Relaxed structures: HfCo2Al5

In HfCo2Al5, one Co atom in 8 was replaced by Mn, Pt or Au. All runs used one cell of 32 atoms, in which the atoms and the lattice relaxed.

HfCo2Al5 (I4/mmm), relaxed in HSE06:
{"group": "I4/mmm", "cell": {"a": 3.923, "c": 14.669}, "sites": [["Al", "2b", 0, 0, 0.5], ["Al", "8g", 0, 0.5, 0.151], ["Co", "4e", 0, 0, 0.2421], ["Hf", "2a", 0, 0, 0]]}

Mn substituting for Co in HfCo2Al5 (I4/mmm), 1 in 8, spin-polarized, relaxed in r2SCAN:
32
Lattice="1.9807 1.9807 -7.2884 -0.0001 -7.9248 -0.0006 -7.9248 -0.0001 -0.0006" pbc="T T T"
Hf -5.939 -5.939 -7.285
Al 0.002 -3.966 -7.261
Al -3.966 0.002 -7.261
Al -1.986 -3.993 -5.167
Al -3.993 -1.986 -5.167
Al 0.03 -1.977 -5.163
Al -1.977 0.03 -5.163
Al -3.962 -5.943 -5.102
Al -0.001 -5.945 -5.099
Al -5.943 -3.962 -5.102
Al -5.945 -0.001 -5.099
Co -5.944 -5.944 -3.804
Co -1.981 -5.944 -3.791
Co -5.944 -1.981 -3.791
Mn -1.982 -1.982 -3.656
Co -3.917 -3.917 -3.5
Co -0.048 -3.915 -3.502
Co -3.915 -0.048 -3.502
Co -0.045 -0.045 -3.503
Al -3.994 -5.946 -2.21
Al 0.031 -5.945 -2.21
Al -5.946 -3.994 -2.21
Al -5.945 0.031 -2.21
Al -1.981 -4.1 -2.122
Al -4.1 -1.981 -2.122
Al 0.136 -1.978 -2.121
Al -1.978 0.136 -2.121
Al -5.946 -5.946 -0.032
Hf -3.967 -3.967 -0.01
Hf 0.004 -3.967 -0.014
Al -1.979 -1.979 -0.026
Hf -3.967 0.004 -0.014

Mn substituting for Co in HfCo2Al5 (I4/mmm), 1 in 8, spin-polarized, relaxed in PBEsol:
32
Lattice="1.9699 1.9699 -7.2935 -0.0012 -7.8781 0 -7.8781 -0.0012 0" pbc="T T T"
Hf -5.905 -5.905 -7.285
Hf -1.976 -5.904 -7.29
Al 0.002 -3.942 -7.29
Hf -5.904 -1.976 -7.29
Hf -1.974 -1.974 -7.28
Al -3.942 0.002 -7.29
Al -1.971 -3.963 -5.151
Al -3.963 -1.971 -5.151
Al 0.024 -1.969 -5.151
Al -1.969 0.024 -5.151
Al -3.944 -5.909 -5.104
Al 0.003 -5.908 -5.104
Al -5.909 -3.944 -5.104
Al -5.908 0.003 -5.104
Co -5.909 -5.909 -3.779
Co -1.971 -5.908 -3.781
Co -5.908 -1.971 -3.781
Mn -1.97 -1.97 -3.737
Co -3.917 -3.917 -3.516
Co -0.024 -3.915 -3.511
Co -3.915 -0.024 -3.511
Co -0.022 -0.022 -3.516
Al -3.954 -5.909 -2.193
Al 0.013 -5.909 -2.194
Al -5.909 -3.954 -2.193
Al -5.909 0.013 -2.194
Al -1.972 -3.989 -2.144
Al -3.989 -1.972 -2.144
Al 0.05 -1.968 -2.145
Al -1.968 0.05 -2.145
Al -5.913 -5.913 -0.013
Al -1.967 -1.967 -0.039

Pt substituting for Co in HfCo2Al5 (I4/mmm), 1 in 8, relaxed in r2SCAN:
32
Lattice="1.9774 1.9774 -7.3231 -0.0002 -7.9091 0.0001 -7.9091 -0.0002 0.0001" pbc="T T T"
Al 0.003 -3.957 -7.293
Al -3.957 0.003 -7.293
Al 0.003 0.003 -7.31
Al -1.979 -4.017 -5.186
Al -4.017 -1.979 -5.186
Al 0.063 -1.977 -5.185
Al -1.977 0.063 -5.185
Al -3.96 -5.931 -5.125
Al 0.006 -5.932 -5.123
Al -5.931 -3.96 -5.125
Al -5.932 0.006 -5.123
Co -5.932 -5.932 -3.79
Co -1.977 -5.932 -3.785
Co -5.932 -1.977 -3.785
Pt -1.977 -1.977 -3.776
Co -3.955 -3.955 -3.527
Co 0 -3.954 -3.526
Co -3.954 0 -3.526
Co 0 0 -3.527
Al -3.969 -5.932 -2.201
Al 0.014 -5.933 -2.201
Al -5.932 -3.969 -2.201
Al -1.978 -4.03 -2.15
Al -4.03 -1.978 -2.15
Al 0.075 -1.975 -2.15
Al -5.933 0.014 -2.201
Al -1.975 0.075 -2.15
Hf -7.907 -7.907 0
Al -5.935 -5.935 -0.008
Hf -3.957 -3.957 -0.015
Hf 0.002 -3.957 -0.02
Hf -3.957 0.002 -0.02

Pt substituting for Co in HfCo2Al5 (I4/mmm), 1 in 8, relaxed in PBEsol:
32
Lattice="1.9772 1.9772 -7.2971 -0.0003 -7.908 0.0001 -7.908 -0.0003 0.0001" pbc="T T T"
Hf -5.93 -5.93 -7.296
Al 0.003 -3.957 -7.268
Al -3.957 0.003 -7.268
Al 0.003 0.003 -7.296
Al -1.979 -4.018 -5.169
Al -4.018 -1.979 -5.169
Al 0.064 -1.975 -5.168
Al -1.975 0.064 -5.168
Al -3.96 -5.93 -5.105
Al 0.005 -5.932 -5.105
Al -5.93 -3.96 -5.105
Al -5.932 0.005 -5.105
Co -5.931 -5.931 -3.784
Co -1.977 -5.931 -3.778
Co -5.931 -1.977 -3.778
Pt -1.977 -1.977 -3.766
Co -3.951 -3.951 -3.507
Co -0.003 -3.951 -3.506
Co -3.951 -0.003 -3.506
Co -0.003 -0.003 -3.507
Al -3.969 -5.931 -2.194
Al 0.015 -5.932 -2.194
Al -5.931 -3.969 -2.194
Al -5.932 0.015 -2.194
Al -1.978 -4.029 -2.14
Al -4.029 -1.978 -2.14
Al 0.075 -1.975 -2.14
Al -1.975 0.075 -2.14
Al -5.935 -5.935 -0.009
Hf -3.957 -3.957 -0.014
Hf 0.003 -3.956 -0.02
Hf -3.956 0.003 -0.02

Pt substituting for Co in HfCo2Al5 (I4/mmm), 1 in 8, relaxed in HSE06:
32
Lattice="1.9708 1.9708 -7.3628 0.0001 -7.8836 -0.0001 -7.8836 0.0001 -0.0001" pbc="T T T"
Al 0.004 -3.946 -7.333
Al -3.946 0.004 -7.333
Al -1.972 -4.012 -5.205
Al -4.012 -1.972 -5.205
Al 0.07 -1.969 -5.203
Al -1.969 0.07 -5.203
Al -3.95 -5.912 -5.14
Al 0.008 -5.913 -5.138
Al -5.912 -3.95 -5.14
Al -5.913 0.008 -5.138
Co -5.913 -5.913 -3.793
Co -1.971 -5.913 -3.796
Co -5.913 -1.971 -3.796
Pt -1.971 -1.971 -3.803
Co -3.944 -3.944 -3.558
Co 0.002 -3.944 -3.555
Co -3.944 0.002 -3.555
Co 0.002 0.002 -3.555
Al -3.953 -5.912 -2.223
Al 0.011 -5.913 -2.223
Al -5.912 -3.953 -2.223
Al -1.972 -4.013 -2.172
Al -4.013 -1.972 -2.172
Al 0.071 -1.97 -2.171
Al -5.913 0.011 -2.223
Al -1.97 0.071 -2.171
Hf -7.881 -7.881 0
Al -5.917 -5.917 -0.012
Hf -3.944 -3.944 -0.005
Hf 0.003 -3.944 -0.016
Al -1.967 -1.967 -0.001
Hf -3.944 0.003 -0.016

Au substituting for Co in HfCo2Al5 (I4/mmm), 1 in 8, relaxed in r2SCAN:
32
Lattice="1.9817 1.9817 -7.3284 -0.0012 -7.9258 -0.0001 -7.9258 -0.0012 -0.0001" pbc="T T T"
Al 0.003 -3.967 -7.275
Al -3.967 0.003 -7.275
Al 0.004 0.004 -7.323
Al -1.987 -4.037 -5.219
Al -4.037 -1.987 -5.219
Al 0.073 -1.978 -5.216
Al -1.978 0.073 -5.216
Al -3.97 -5.944 -5.13
Al 0.005 -5.945 -5.127
Al -5.944 -3.97 -5.13
Al -5.945 0.005 -5.127
Co -5.945 -5.945 -3.806
Co -1.982 -5.945 -3.799
Co -5.945 -1.982 -3.799
Au -1.982 -1.982 -3.729
Co -3.955 -3.955 -3.521
Co -0.01 -3.953 -3.519
Co -3.953 -0.01 -3.519
Co -0.009 -0.009 -3.522
Al -3.994 -5.945 -2.212
Al 0.03 -5.946 -2.212
Al -5.945 -3.994 -2.212
Al -5.946 0.03 -2.212
Al -1.983 -4.103 -2.125
Al -4.103 -1.983 -2.125
Al 0.138 -1.978 -2.125
Al -1.978 0.138 -2.125
Hf -7.924 -7.924 0
Al -5.949 -5.949 -0.015
Hf -3.967 -3.967 -0.028
Hf 0.002 -3.966 -0.033
Hf -3.966 0.002 -0.033

Au substituting for Co in HfCo2Al5 (I4/mmm), 1 in 8, relaxed in PBEsol:
32
Lattice="1.9802 1.9802 -7.311 -0.0012 -7.9199 -0.0001 -7.9199 -0.0012 -0.0001" pbc="T T T"
Hf -5.937 -5.937 -7.31
Al 0.003 -3.963 -7.259
Al -3.963 0.003 -7.259
Al -1.985 -4.034 -5.206
Al -4.034 -1.985 -5.206
Al 0.073 -1.975 -5.205
Al -1.975 0.073 -5.205
Al -3.966 -5.94 -5.116
Al 0.005 -5.942 -5.116
Al -5.94 -3.966 -5.116
Al -5.942 0.005 -5.116
Co -5.941 -5.941 -3.803
Co -1.98 -5.941 -3.795
Co -5.941 -1.98 -3.795
Au -1.98 -1.98 -3.717
Co -3.948 -3.948 -3.507
Co -0.014 -3.946 -3.505
Co -3.946 -0.014 -3.505
Co -0.013 -0.013 -3.508
Al -3.991 -5.941 -2.207
Al 0.029 -5.942 -2.208
Al -5.941 -3.991 -2.207
Al -5.942 0.029 -2.208
Al -1.981 -4.099 -2.117
Al -4.099 -1.981 -2.117
Al 0.138 -1.976 -2.117
Al -1.976 0.138 -2.117
Al -5.945 -5.945 -0.015
Hf -3.965 -3.965 -0.026
Hf 0.003 -3.964 -0.034
Al -1.977 -1.977 -0.012
Hf -3.964 0.003 -0.034

Au substituting for Co in HfCo2Al5 (I4/mmm), 1 in 8, relaxed in HSE06:
32
Lattice="1.9767 1.9767 -7.3549 -0.0014 -7.9069 -0.0004 -7.9069 -0.0014 -0.0004" pbc="T T T"
Al 0.004 -3.959 -7.303
Al -3.959 0.004 -7.303
Al -1.98 -4.04 -5.232
Al -4.04 -1.98 -5.232
Al 0.086 -1.974 -5.23
Al -1.974 0.086 -5.23
Al -3.964 -5.931 -5.136
Al 0.009 -5.931 -5.135
Al -5.931 -3.964 -5.136
Al -5.931 0.009 -5.135
Co -5.931 -5.931 -3.808
Co -1.977 -5.931 -3.797
Co -5.931 -1.977 -3.797
Au -1.977 -1.977 -3.772
Co -3.954 -3.954 -3.541
Co -0.002 -3.952 -3.535
Co -3.952 -0.002 -3.535
Co -0.001 -0.001 -3.539
Al -3.984 -5.93 -2.226
Al 0.029 -5.932 -2.227
Al -5.93 -3.984 -2.226
Al -5.932 0.029 -2.227
Al -1.98 -4.082 -2.142
Al -4.082 -1.98 -2.142
Al 0.127 -1.973 -2.143
Al -1.973 0.127 -2.143
Hf -7.903 -7.903 -0.001
Al -5.936 -5.936 -0.013
Hf -3.958 -3.958 -0.02
Hf 0.002 -3.957 -0.033
Al -1.972 -1.972 -0.008
Hf -3.957 0.002 -0.033
